Relaxed structures: Pnnm NiSb2(010) on I4/mmm La2BiO2(101)

6 cells of NiSb2(010) on 4 of La2BiO2(101), with [001] along [1-1-1]; the film is strained by +1.8% and −1.9% in the plane and +0.1% along its normal. The learned potential PET-MAD placed the film on the substrate, for up to three pairs of terminations. DFT then relaxed up to 6 Å on each side of the interface, with the rest of the substrate held and the rest of the film rigid, and the same atoms of each slab alone.

The interface (12 Bi, 24 La, 24 Ni, 24 O and 48 Sb atoms), relaxed in r2SCAN+rVV10:
132
Lattice="2.0289 7.3502 0 -14.2023 7.3502 0 0 0 38.4" pbc="T T F"
Bi -4.062 3.016 7.663
Bi -0.004 3.016 7.663
Bi -10.148 10.366 7.663
Bi -6.09 10.366 7.663
O -10.143 6.595 7.782
O -6.085 6.595 7.782
O -2.028 6.595 7.782
O -12.172 13.945 7.782
La -12.172 7.62 7.965
La -8.114 7.62 7.965
La -4.057 7.62 7.965
La 0.001 7.62 7.965
La -6.087 5.018 9.461
La -2.029 5.018 9.461
La -12.173 12.368 9.461
La -8.116 12.368 9.461
O -8.115 6.211 9.819
O -4.057 6.211 9.819
O 0.001 6.211 9.819
O -10.144 13.561 9.819
Bi -4.057 2.225 10.573
Bi 0.001 2.225 10.573
Bi -10.143 9.575 10.573
Bi -6.086 9.575 10.573
O -10.143 5.646 11.802
O -6.085 5.646 11.802
O -2.027 5.645 11.802
O -12.172 12.996 11.802
La -12.173 6.804 12.074
La -8.116 6.804 12.074
La -4.058 6.804 12.074
La 0 6.804 12.074
La -6.079 3.869 13.299
La -12.186 11.236 13.318
La -8.125 11.231 13.287
La -2.038 3.898 13.354
O -8.097 5.01 13.706
O -4.059 5.038 13.723
O -0.025 5.017 13.731
O -10.156 12.384 13.704
Bi -5.995 8.328 14.676
Bi -10.329 8.411 14.665
Bi -0.308 1.086 14.774
Bi -1.74 8.422 14.771
O -6.058 4.4 15.638
O -12.177 11.881 15.613
O -8.107 11.899 15.569
O -2.108 4.483 15.758
La -8.104 5.569 15.981
La -4.105 5.568 16.002
La -0.016 5.607 16.014
La -10.144 12.978 15.976
La -8.146 10.031 16.968
La -4.186 9.875 17.075
La -12.113 10.142 17.137
O -6.045 10.984 17.288
O -10.114 11.11 17.343
La -1.942 2.769 17.359
O -0.021 3.81 17.398
O -4.225 3.694 17.672
Sb -3.327 6.973 19.266
Sb -8.566 7.972 19.435
Sb -12.467 12.986 19.393
Sb -7.632 11.934 19.575
Sb 0.475 1.787 19.721
Sb -4.399 3.434 19.759
Ni -1.714 8.497 20.498
Ni -6.896 9.63 20.506
Ni -2.652 4.887 20.592
Ni -7.838 5.958 20.646
Ni -11.947 10.779 20.577
Ni -12.866 7.076 20.7
Sb -0.633 6.276 21.084
Sb -5.795 7.413 21.061
Sb -10.875 8.587 21.2
Sb -1.8 2.592 21.31
Sb -7.036 3.735 21.26
Sb -9.938 12.197 21.271
Sb -2.9 8.68 22.687
Sb -7.99 9.869 22.721
Sb -13.08 11.121 22.742
Sb -3.897 5.046 22.754
Sb -9.016 6.194 22.788
Sb -14.073 7.457 22.792
Ni -5.821 3.543 23.603
Ni 0.263 5.999 23.621
Ni -4.808 7.244 23.599
Ni -9.888 8.431 23.634
Ni -0.78 2.324 23.666
Ni -8.89 12.072 23.664
Sb -1.669 4.564 24.505
Sb -6.732 5.781 24.49
Sb -11.803 6.977 24.517
Sb -0.69 8.21 24.486
Sb -5.736 9.441 24.484
Sb -10.84 10.645 24.498
Sb 0.368 2.087 25.886
Sb -4.704 3.312 25.886
Sb 1.383 5.762 25.886
Sb -3.689 6.987 25.886
Sb -8.762 8.212 25.886
Sb -7.747 11.887 25.886
Ni -2.78 4.776 26.755
Ni -7.852 6.001 26.755
Ni -12.925 7.226 26.755
Ni -1.766 8.451 26.755
Ni -6.838 9.676 26.755
Ni -11.91 10.901 26.755
Sb -1.885 2.567 27.597
Sb -6.957 3.792 27.597
Sb -0.87 6.242 27.597
Sb -5.942 7.467 27.597
Sb -11.015 8.692 27.597
Sb -10 12.367 27.597
Sb -3.723 4.979 29.196
Sb -8.795 6.204 29.196
Sb -13.867 7.429 29.196
Sb -2.709 8.654 29.196
Sb -7.781 9.879 29.196
Sb -12.853 11.104 29.196
Ni -0.699 2.33 29.717
Ni -5.771 3.555 29.717
Ni 0.316 6.005 29.717
Ni -4.756 7.23 29.717
Ni -9.829 8.455 29.717
Ni -8.814 12.13 29.717
Sb -1.356 4.48 30.827
Sb -6.428 5.705 30.827
Sb -11.501 6.93 30.827
Sb -0.342 8.155 30.827
Sb -5.414 9.38 30.827
Sb -10.486 10.605 30.827

The strained slab of Pnnm NiSb2(010) alone (24 Ni and 48 Sb atoms), relaxed in r2SCAN+rVV10:
72
Lattice="2.0289 7.3502 0 -14.2023 7.3502 0 0 0 25.6" pbc="T T F"
Sb -4.393 3.233 7.147
Sb -3.378 6.909 7.147
Sb -8.451 8.134 7.147
Sb -13.523 9.359 7.147
Sb -7.436 11.809 7.147
Sb -12.509 13.034 7.147
Ni -2.708 4.76 8.236
Ni -7.78 5.985 8.236
Ni -12.853 7.21 8.236
Ni -1.694 8.435 8.236
Ni -6.766 9.66 8.236
Ni -11.838 10.885 8.236
Sb -1.69 2.522 8.792
Sb -6.762 3.747 8.792
Sb -0.675 6.197 8.792
Sb -5.747 7.422 8.792
Sb -10.82 8.648 8.792
Sb -9.805 12.323 8.792
Sb -3.961 5.014 10.337
Sb -9.033 6.239 10.337
Sb -14.105 7.464 10.337
Sb -2.946 8.689 10.337
Sb -8.019 9.914 10.337
Sb -13.091 11.139 10.337
Ni -0.778 2.324 11.248
Ni -5.85 3.55 11.248
Ni 0.236 6 11.248
Ni -4.836 7.225 11.248
Ni -9.908 8.45 11.248
Ni -8.894 12.125 11.248
Sb -1.704 4.551 12.102
Sb -6.776 5.776 12.102
Sb -11.848 7 12.102
Sb -0.689 8.226 12.102
Sb -5.761 9.451 12.102
Sb -10.834 10.676 12.102
Sb 0.342 2.093 13.492
Sb -4.73 3.318 13.492
Sb 1.356 5.768 13.492
Sb -3.716 6.993 13.492
Sb -8.788 8.218 13.492
Sb -7.774 11.893 13.492
Ni -2.806 4.782 14.361
Ni -7.879 6.006 14.361
Ni -12.951 7.231 14.361
Ni -1.792 8.457 14.361
Ni -6.864 9.682 14.361
Ni -11.936 10.907 14.361
Sb -1.911 2.573 15.203
Sb -6.983 3.798 15.203
Sb -0.897 6.248 15.203
Sb -5.969 7.473 15.203
Sb -11.041 8.698 15.203
Sb -10.027 12.373 15.203
Sb -3.749 4.984 16.802
Sb -8.822 6.209 16.802
Sb -13.894 7.434 16.802
Sb -2.735 8.659 16.802
Sb -7.807 9.884 16.802
Sb -12.879 11.11 16.802
Ni -0.725 2.335 17.323
Ni -5.797 3.56 17.323
Ni 0.289 6.01 17.323
Ni -4.783 7.235 17.323
Ni -9.855 8.46 17.323
Ni -8.841 12.136 17.323
Sb -1.382 4.485 18.433
Sb -6.455 5.71 18.433
Sb -11.527 6.935 18.433
Sb -0.368 8.16 18.433
Sb -5.44 9.385 18.433
Sb -10.512 10.61 18.433

The interface (12 Bi, 24 La, 24 Ni, 24 O and 48 Sb atoms), relaxed in r2SCAN+rVV10:
132
Lattice="2.0289 7.3502 0 -14.2023 7.3502 0 0 0 38.4" pbc="T T F"
O -10.146 6.862 7.269
O -6.088 6.862 7.269
O -2.03 6.862 7.269
O -12.174 14.212 7.269
La -12.175 7.891 7.687
La -8.117 7.891 7.687
La -4.06 7.891 7.687
La -0.002 7.891 7.687
La -6.088 5.131 8.95
La -2.03 5.131 8.95
La -12.175 12.481 8.95
La -8.117 12.481 8.95
O -8.118 6.286 9.227
O -4.06 6.286 9.227
O -0.002 6.286 9.227
O -10.147 13.636 9.227
Bi -4.06 2.416 9.796
Bi -0.002 2.416 9.796
Bi -10.147 9.767 9.796
Bi -6.089 9.767 9.796
O -10.145 5.722 11.169
O -6.087 5.722 11.169
O -2.029 5.722 11.169
O -12.174 13.072 11.169
La -12.175 6.881 11.599
La -8.117 6.881 11.599
La -4.059 6.881 11.599
La -0.001 6.881 11.599
La -2.033 3.843 12.735
La -12.14 11.236 12.746
La -6.128 3.857 12.754
La -8.108 11.258 12.785
O -4.08 5.017 13.019
O 0.005 5.036 13.025
O -8.116 5.069 13.09
O -10.127 12.45 13.081
Bi -2.258 8.502 14.085
Bi 0.102 1.095 14.222
Bi -9.802 8.487 14.199
Bi -6.372 8.491 14.241
O -2.05 4.447 14.973
O -6.12 4.465 15.04
O -12.136 11.845 14.973
O -8.089 11.88 15.071
La -4.075 5.593 15.311
La -8.109 5.65 15.444
La 0.008 5.626 15.367
La -10.116 12.998 15.452
La -12.188 10.226 16.676
La -2.026 2.948 16.819
La -8.112 10.252 16.842
O 0.03 3.936 16.888
La -4.069 10.316 16.91
O -10.117 11.241 16.906
O -4.094 3.96 16.952
O -6.113 11.302 16.985
Bi -2.128 7.512 17.344
Bi -0.033 0.212 17.394
Bi -5.106 6.844 18.288
Bi -9.498 7.272 18.47
Sb -12.252 6.394 19.662
Sb -6.221 9.165 19.779
Sb -2.062 4.165 19.912
Sb -7.409 5.428 19.93
Sb -11.339 10.216 19.883
Sb -1.102 7.79 20.057
Ni -10.543 7.985 20.835
Ni -1.39 1.958 20.948
Ni -5.497 6.896 20.871
Ni -4.465 10.586 20.864
Ni -9.582 11.661 20.939
Ni -0.345 5.623 21.03
Sb -4.464 4.629 21.52
Sb 0.58 3.372 21.586
Sb 1.65 7.059 21.586
Sb -3.514 8.363 21.58
Sb -8.61 9.466 21.593
Sb -9.694 5.757 21.718
Sb -11.701 8.304 23.032
Sb -2.574 2.214 23.099
Sb -1.559 5.913 23.124
Sb -6.649 7.082 23.068
Sb -5.625 10.78 23.071
Sb -10.704 11.963 23.102
Ni -3.479 4.426 23.95
Ni -8.56 5.627 23.992
Ni -2.475 8.112 23.969
Ni -7.53 9.293 23.954
Ni -12.602 10.506 23.968
Ni -11.564 14.196 23.963
Sb -0.322 1.703 24.837
Sb -5.414 2.972 24.823
Sb 0.692 5.396 24.832
Sb -4.411 6.63 24.816
Sb -9.481 7.862 24.813
Sb -8.449 11.503 24.84
Sb -2.343 4.161 26.217
Sb -7.415 5.386 26.217
Sb -12.487 6.611 26.217
Sb -1.328 7.836 26.217
Sb -6.4 9.061 26.217
Sb -11.473 10.286 26.217
Ni -1.433 1.95 27.086
Ni -0.419 5.625 27.086
Ni -5.491 6.85 27.086
Ni -10.563 8.075 27.086
Ni -4.476 10.525 27.086
Ni -9.549 11.75 27.086
Sb 0.477 3.416 27.928
Sb -4.595 4.641 27.928
Sb -9.668 5.866 27.928
Sb 1.491 7.091 27.928
Sb -3.581 8.316 27.928
Sb -8.653 9.541 27.928
Sb -2.376 2.153 29.527
Sb -1.362 5.828 29.527
Sb -6.434 7.053 29.527
Sb -11.506 8.278 29.527
Sb -5.419 10.728 29.527
Sb -10.492 11.953 29.527
Ni -3.409 4.404 30.048
Ni -8.482 5.629 30.048
Ni -2.395 8.079 30.048
Ni -7.467 9.304 30.048
Ni -12.54 10.529 30.048
Ni -11.525 14.204 30.048
Sb -0.009 1.653 31.158
Sb -5.081 2.879 31.158
Sb 1.006 5.329 31.158
Sb -4.067 6.554 31.158
Sb -9.139 7.779 31.158
Sb -8.125 11.454 31.158
